Relaxed point defects in Zn2Zr7N10 (C2/m)

Each is one defect in a periodic cell, named by the atoms that it adds and removes. Nearby atoms may have rearranged, and its site needn't be the most stable one. Unless it was free, the lattice is the bulk crystal's, which may come from another functional.

One interstitial He atom (HeN30Zn6Zr21), relaxed in r2SCAN with the lattice free:
58
Lattice="0.8076 0 -9.5645 7.4636 4.8945 9.5532 14.9271 0 19.1064" pbc="T T T"
Zr 3.348 1.652 -5.701
N 1.953 0.029 -5.08
N 4.129 1.652 -3.483
Zr 2.473 0.027 -2.809
N 6.177 0.005 -1.858
N 6.177 3.299 -1.858
Zr 4.958 1.652 -1.171
N 3.437 0.025 -0.981
He 8.211 1.652 -0.02
N 4.819 1.652 0.91
Zr 3.291 0.023 1.098
Zn 8.483 3.827 1.361
N 7.113 0.001 2.653
Zr 5.787 1.652 2.731
N 7.113 3.303 2.653
N 4.11 0.019 3.434
Zr 10.788 0.023 3.863
Zr 10.788 3.281 3.863
N 9.408 1.652 4.494
Zr 7.839 0.03 4.748
Zr 7.839 3.274 4.748
N 6.27 1.652 5.003
Zr 4.891 0.023 5.633
N 11.568 0.019 6.062
N 11.568 3.285 6.062
N 8.566 0.001 6.843
Zr 9.89 1.652 6.766
N 8.566 3.303 6.843
N 13.614 1.652 7.675
Zn 7.196 3.826 8.135
Zr 12.387 0.023 8.398
Zr 12.387 3.281 8.398
N 10.859 1.652 8.586
N 12.24 0.025 10.477
N 12.24 3.279 10.477
Zr 10.72 1.652 10.667
Zn 15.91 1.652 10.757
Zn 15.946 4.372 10.914
N 9.501 0.005 11.354
N 9.501 3.299 11.354
N 14.572 1.652 12.223
Zr 13.205 0.027 12.305
Zr 13.205 3.277 12.305
N 11.549 1.652 12.979
N 16.88 3.275 14.027
Zr 15.302 1.652 14.302
N 13.725 0.029 14.576
N 13.725 3.275 14.576
Zr 12.33 1.652 15.197
Zr 17.4 3.277 16.297
N 16.033 1.652 16.379
Zn 14.659 4.373 17.688
Zn 14.695 1.652 17.846
N 18.365 3.279 18.126
Zr 18.218 3.281 20.205
N 16.991 1.652 20.928
N 19.037 3.285 22.541
Zr 19.818 3.281 24.74
